Relaxed structures: Pm-3m CsAu(110) on Pm-3m BaSnO3(100)

2 cells of CsAu(110) on 3 of BaSnO3(100), with [001] along [010]; the film is strained by +3.9% and −2.1% in the plane and +0.2% along its normal. The learned potential PET-MAD placed the film on the substrate, for up to three pairs of terminations. DFT then relaxed up to 6 Å on each side of the interface, with the rest of the substrate held and the rest of the film rigid, and the same atoms of each slab alone.

The interface (16 Au, 15 Ba, 16 Cs, 45 O and 15 Sn atoms), relaxed in r2SCAN+rVV10:
107
Lattice="4.1233 0 0 0 12.3698 0 0 0 56" pbc="T T F"
O 2.059 2.06 6.989
O 2.059 6.183 6.989
O 2.059 10.307 6.989
Ba 0.001 -0.001 7.113
Ba 0.001 4.122 7.113
Ba 0.001 8.245 7.113
O 0 2.06 9.049
Sn 2.061 2.059 9.028
O 2.062 4.122 9.049
O 0 6.183 9.049
Sn 2.061 6.183 9.028
O 2.062 8.245 9.049
O 0 10.306 9.049
Sn 2.061 10.306 9.028
O 2.062 12.368 9.049
O 2.061 2.062 11.098
Ba 4.121 4.12 11.127
O 2.061 6.185 11.098
Ba 4.121 8.244 11.127
O 2.061 10.309 11.098
Ba 4.121 12.367 11.127
O 2.062 0 13.162
O 0 2.062 13.162
Sn 2.062 2.062 13.162
O 2.062 4.123 13.162
O 0 6.185 13.162
Sn 2.062 6.185 13.162
O 2.062 8.246 13.162
O 0 10.308 13.162
Sn 2.062 10.308 13.162
Ba 0 0 15.223
O 2.062 2.062 15.223
Ba 0 4.123 15.223
O 2.062 6.185 15.223
Ba 0 8.246 15.223
O 2.062 10.308 15.223
O 2.062 0 17.285
O 0 2.062 17.285
Sn 2.062 2.062 17.285
O 2.062 4.123 17.285
O 0 6.185 17.285
Sn 2.062 6.185 17.285
O 2.062 8.246 17.285
O 0 10.308 17.285
Sn 2.062 10.308 17.285
Ba 0 0 19.347
O 2.062 2.062 19.347
Ba 0 4.123 19.347
O 2.062 6.185 19.347
Ba 0 8.246 19.347
O 2.062 10.308 19.347
O 2.062 0.035 21.387
Sn 2.062 2.074 21.441
O 2.062 4.11 21.418
O 0 6.184 21.387
Sn 2.062 6.171 21.402
O 2.062 8.254 21.408
O 0 10.323 21.376
Sn 2.062 10.335 21.372
O 0 2.069 21.467
O 2.062 6.117 23.447
Ba 0 8.228 23.388
O 2.062 10.476 23.388
Ba 0 0.077 23.52
O 2.062 2.044 23.594
Ba 0 4.111 23.576
O 2.062 8.306 25.146
O 0 6.226 25.413
Sn 2.062 10.278 25.354
Sn 2.062 6.287 25.483
O 0 10.284 25.518
O 0 2.046 25.586
Sn 2.062 2.07 25.705
O 2.062 4.205 25.681
O 2.062 12.27 25.741
Cs 0 4.664 27.92
Cs 0 11.783 27.948
Au 2.061 7.511 27.964
Au 2.062 2.205 28.476
Au 2.062 3.91 30.789
Cs 0 7.399 30.885
Au 2.062 10.466 30.893
Cs 0 1.099 31.218
Au 2.062 1.19 33.947
Cs 0 4.283 33.947
Au 2.062 7.375 33.947
Cs 0 10.468 33.947
Cs 0 1.19 36.928
Au 2.062 4.283 36.928
Cs 0 7.375 36.928
Au 2.062 10.468 36.928
Au 2.062 1.19 39.91
Cs 0 4.283 39.91
Au 2.062 7.375 39.91
Cs 0 10.468 39.91
Cs 0 1.19 42.891
Au 2.062 4.283 42.891
Cs 0 7.375 42.891
Au 2.062 10.468 42.891
Cs 0.003 4.286 45.839
Cs 0.003 10.471 45.839
Au 2.057 1.191 45.902
Au 2.057 7.376 45.902
Au 2.06 4.279 48.727
Au 2.06 10.464 48.727
Cs 0.004 1.189 48.86
Cs 0.004 7.374 48.86

The strained slab of Pm-3m CsAu(110) alone (16 Au and 16 Cs atoms), relaxed in r2SCAN+rVV10:
32
Lattice="4.1233 0 0 0 12.3698 0 0 0 34.56" pbc="T T F"
Cs 4.122 4.749 6.838
Cs 4.122 10.934 6.838
Au 2.054 1.656 6.97
Au 2.054 7.841 6.97
Au 2.054 4.749 9.799
Au 2.054 10.934 9.799
Cs 4.119 1.656 9.861
Cs 4.119 7.841 9.861
Au 2.058 1.658 12.809
Cs 4.12 4.75 12.809
Au 2.058 7.843 12.809
Cs 4.12 10.935 12.809
Cs 4.12 1.658 15.79
Au 2.058 4.75 15.79
Cs 4.12 7.843 15.79
Au 2.058 10.935 15.79
Au 2.058 1.658 18.771
Cs 4.12 4.75 18.771
Au 2.058 7.843 18.771
Cs 4.12 10.935 18.771
Cs 4.12 1.658 21.753
Au 2.058 4.75 21.753
Cs 4.12 7.843 21.753
Au 2.058 10.935 21.753
Cs 4.123 4.753 24.701
Cs 4.123 10.938 24.701
Au 2.053 1.658 24.763
Au 2.053 7.843 24.763
Au 2.056 4.747 27.588
Au 2.056 10.932 27.588
Cs 0 1.656 27.721
Cs 0 7.841 27.721

The interface (16 Au, 15 Ba, 16 Cs, 45 O and 15 Sn atoms), relaxed in r2SCAN+rVV10:
107
Lattice="4.1233 0 0 0 12.3698 0 0 0 56" pbc="T T F"
Sn 2.06 2.06 6.844
O 4.122 2.059 6.826
O 2.064 4.122 6.826
Sn 2.06 6.184 6.844
O 4.122 6.182 6.826
O 2.064 8.245 6.826
Sn 2.06 10.307 6.844
O 4.122 10.306 6.826
O 2.064 12.368 6.826
Ba 4.122 4.12 8.817
Ba 4.122 8.243 8.817
Ba 4.122 12.366 8.817
O 2.062 2.061 8.87
O 2.062 6.184 8.87
O 2.062 10.307 8.87
O 0.001 2.061 10.927
Sn 2.062 2.06 10.932
O 2.064 4.122 10.927
O 0.001 6.185 10.927
Sn 2.062 6.183 10.932
O 2.064 8.245 10.927
O 0.001 10.308 10.927
Sn 2.062 10.306 10.932
O 2.064 12.368 10.927
Ba 0 0 12.987
O 2.062 2.062 12.987
Ba 0 4.123 12.987
O 2.062 6.185 12.987
Ba 0 8.246 12.987
O 2.062 10.308 12.987
O 2.062 0 15.049
O 0 2.062 15.049
Sn 2.062 2.062 15.049
O 2.062 4.123 15.049
O 0 6.185 15.049
Sn 2.062 6.185 15.049
O 2.062 8.246 15.049
O 0 10.308 15.049
Sn 2.062 10.308 15.049
Ba 0 0 17.11
O 2.062 2.062 17.11
Ba 0 4.123 17.11
O 2.062 6.185 17.11
Ba 0 8.246 17.11
O 2.062 10.308 17.11
O 2.062 0 19.172
O 0 2.062 19.172
Sn 2.062 2.062 19.172
O 2.062 4.123 19.172
O 0 6.185 19.172
Sn 2.062 6.185 19.172
O 2.062 8.246 19.172
O 0 10.308 19.172
Sn 2.062 10.308 19.172
Ba 0 0 21.234
O 2.062 2.033 21.247
Ba 0 4.098 21.198
O 2.062 6.184 21.203
Ba 0 8.271 21.198
O 2.062 10.337 21.247
O 2.062 4.122 23.235
O 0 6.185 23.219
Sn 2.062 6.185 23.238
O 2.062 8.247 23.234
O 0 2.061 23.31
Sn 2.062 2.069 23.345
O 0 10.308 23.309
Sn 2.062 10.3 23.344
O 2.062 -0.001 23.376
Ba 0 4.234 25.179
Ba 0 8.135 25.177
O 2.062 6.186 25.256
Ba 0 12.369 25.274
O 2.062 2.156 25.398
O 2.062 10.212 25.398
Au 0.002 6.178 28.232
Cs 2.064 2.946 28.281
Cs 2.064 9.408 28.281
Au 0.002 12.363 28.611
Au 0.003 3.037 31.25
Cs 2.064 6.168 31.206
Au 0.003 9.295 31.249
Cs 2.064 12.352 31.421
Cs 2.064 3.076 34.256
Au 0.003 6.169 34.256
Cs 2.064 9.261 34.256
Au 0.003 12.354 34.256
Au 0.003 3.076 37.237
Cs 2.064 6.169 37.237
Au 0.003 9.261 37.237
Cs 2.064 12.354 37.237
Cs 2.064 3.076 40.218
Au 0.003 6.169 40.218
Cs 2.064 9.261 40.218
Au 0.003 12.354 40.218
Au 0.003 3.076 43.2
Cs 2.064 6.169 43.2
Au 0.003 9.261 43.2
Cs 2.064 12.354 43.2
Cs 2.067 3.08 46.148
Cs 2.067 9.264 46.148
Au 4.121 6.169 46.21
Au 4.121 12.354 46.21
Au 0.001 3.073 49.035
Au 0.001 9.258 49.035
Cs 2.068 6.167 49.168
Cs 2.068 12.352 49.168
